Relaxed surfaces of Rb2Si4O9 (C2/m)

Miller indices refer to the conventional cell with roughly a = 14.0 Å, b = 8.1 Å, c = 9.3 Å, beta = 110.3°. A slab's termination, or an adsorbate's site, needn't be the most stable one. Unless it was free, the lattice is the bulk crystal's, which may come from another functional.

A (001) slab (36 O, 8 Rb and 16 Si atoms), relaxed in r2SCAN:
60
Lattice="8.0891 0 0 -4.0587 6.9972 0 0 0 31.842" pbc="T T F"
Rb 0.371 4.446 7.539
O -2.158 3.998 8.012
O -0.511 6.858 8.012
Rb -3.166 6.483 8.694
O 4.759 1.918 9.247
Si 4.142 0.435 9.331
Si 5.732 3.196 9.331
O -0.92 2.654 9.985
O 1.273 6.462 9.985
O 2.969 0.513 10.508
O 5.077 4.171 10.508
O 0.665 4.277 11.294
Si -0.155 2.89 11.388
Si 1.453 5.682 11.388
O 0.897 1.667 11.574
O 3.039 5.385 11.574
Si 2.48 1.37 11.775
Si 4.09 4.164 11.775
O 3.268 2.777 11.91
O -1.142 2.866 12.659
O 0.978 6.547 12.659
O 2.648 0.552 13.151
O 4.882 4.43 13.151
Si -1.799 3.841 13.83
Si -0.195 6.627 13.83
O -0.814 5.128 13.951
Rb 7.457 0.364 14.475
Rb 3.127 2.858 15.142
O 4.358 0.227 15.182
O 6.02 3.113 15.182
O 0.955 1.372 16.66
O 3.323 5.483 16.66
Rb -1.873 5.738 16.7
Rb 5.945 1.235 17.367
O 2.068 3.468 17.891
Si 1.449 1.97 18.012
Si 3.053 4.755 18.012
O 2.665 1.048 18.691
O 4.461 4.166 18.691
O 0.276 2.049 19.183
O 2.396 5.731 19.183
O -2.014 5.819 19.932
Si 2.833 0.229 20.067
Si 5.253 4.432 20.067
O -1.785 3.212 20.268
O 0.357 6.93 20.268
Si -0.199 2.915 20.454
O 0.59 4.32 20.548
Si 1.409 5.707 20.454
O 2.343 1.086 21.334
O 4.267 4.425 21.334
O -0.019 2.135 21.857
O 2.175 5.942 21.857
Si 1.171 1.164 22.511
Si 3.611 5.401 22.511
O -3.505 6.678 22.595
Rb 4.42 2.113 23.148
O 1.765 1.738 23.83
O 3.412 4.599 23.83
Rb 0.883 4.151 24.303
